Relaxed surfaces of PtGa2 (Fm-3m)

Miller indices refer to the conventional cell with roughly a = 5.9 Å. A slab's termination, or an adsorbate's site, needn't be the most stable one. Unless it was free, the lattice is the bulk crystal's, which may come from another functional.

A (111) slab (6 Ga and 3 Pt atoms), relaxed in r2SCAN:
9
Lattice="4.1964 0 0 -2.0982 3.6342 0 0 0 22.7859" pbc="T T F"
Ga 2.098 1.211 7.322
Pt 0 0 8.019
Ga 0 2.423 8.823
Ga 0 0 10.557
Pt 0 2.423 11.393
Ga 2.098 1.211 12.229
Ga 0 2.423 13.963
Pt 2.098 1.211 14.767
Ga 0 0 15.464

A (111) slab with CO added as an adsorbate (1 C, 18 Ga, 1 O and 9 Pt atoms), relaxed in r2SCAN with the first 18 atoms held:
29
Lattice="0 7.2684 0 -6.2946 3.6342 0 0 0 22.7859" pbc="T T F"
Ga -2.098 1.211 6.072
Ga -4.196 4.846 6.072
Ga 0 4.846 6.072
Pt 0 0 6.769
Pt -2.098 3.634 6.769
Pt -4.196 7.268 6.769
Ga -4.196 2.423 7.573
Ga 0 2.423 7.573
Ga -2.098 6.057 7.573
Ga 0 0 9.307
Ga -2.098 3.634 9.307
Ga -4.196 7.268 9.307
Pt -4.196 2.423 10.143
Pt 0 2.423 10.143
Pt -2.098 6.057 10.143
Ga -2.098 1.211 10.979
Ga -4.196 4.846 10.979
Ga 0 4.846 10.979
Ga -4.197 2.511 12.692
Ga -6.218 6.012 12.692
Ga -2.175 6.012 12.692
Pt -2.099 1.211 13.47
Pt 0 4.845 13.47
Pt -4.197 4.845 13.886
Ga -1.989 3.571 14.119
Ga -0.11 7.205 14.119
Ga -4.197 7.393 14.119
C -4.195 4.842 15.79
O -4.193 4.839 16.937

A (111) slab with CO added as an adsorbate (1 C, 18 Ga, 1 O and 9 Pt atoms), relaxed in r2SCAN with the first 18 atoms held:
29
Lattice="0 7.2684 0 -6.2946 3.6342 0 0 0 22.7859" pbc="T T F"
Ga -2.098 1.211 6.072
Ga -4.196 4.846 6.072
Ga 0 4.846 6.072
Pt 0 0 6.769
Pt -2.098 3.634 6.769
Pt -4.196 7.268 6.769
Ga -4.196 2.423 7.573
Ga 0 2.423 7.573
Ga -2.098 6.057 7.573
Ga 0 0 9.307
Ga -2.098 3.634 9.307
Ga -4.196 7.268 9.307
Pt -4.196 2.423 10.143
Pt 0 2.423 10.143
Pt -2.098 6.057 10.143
Ga -2.098 1.211 10.979
Ga -4.196 4.846 10.979
Ga 0 4.846 10.979
Ga -0.002 2.413 12.742
Ga -2.091 6.063 12.742
Ga -4.207 9.696 12.741
Pt -2.11 1.217 13.504
Pt -0.002 4.836 13.504
Pt -4.19 4.85 13.504
Ga -6.294 3.635 14.191
Ga -2.101 3.635 14.163
Ga -4.199 7.268 14.163
C -0.107 7.261 16.248
O -0.22 7.252 17.378

A (111) slab (18 Ga and 9 Pt atoms), relaxed in r2SCAN with the first 18 atoms held:
27
Lattice="0 7.2684 0 -6.2946 3.6342 0 0 0 22.7859" pbc="T T F"
Ga -2.098 1.211 6.072
Ga -4.196 4.846 6.072
Ga 0 4.846 6.072
Pt 0 0 6.769
Pt -2.098 3.634 6.769
Pt -4.196 7.268 6.769
Ga -4.196 2.423 7.573
Ga 0 2.423 7.573
Ga -2.098 6.057 7.573
Ga 0 0 9.307
Ga -2.098 3.634 9.307
Ga -4.196 7.268 9.307
Pt -4.196 2.423 10.143
Pt 0 2.423 10.143
Pt -2.098 6.057 10.143
Ga -2.098 1.211 10.979
Ga -4.196 4.846 10.979
Ga 0 4.846 10.979
Ga -4.197 2.423 12.728
Ga 0 2.422 12.728
Ga -2.099 6.057 12.728
Pt -2.099 1.211 13.51
Pt -4.197 4.845 13.512
Pt 0 4.845 13.51
Ga 0 0 14.177
Ga -2.098 3.634 14.177
Ga -4.197 7.267 14.178
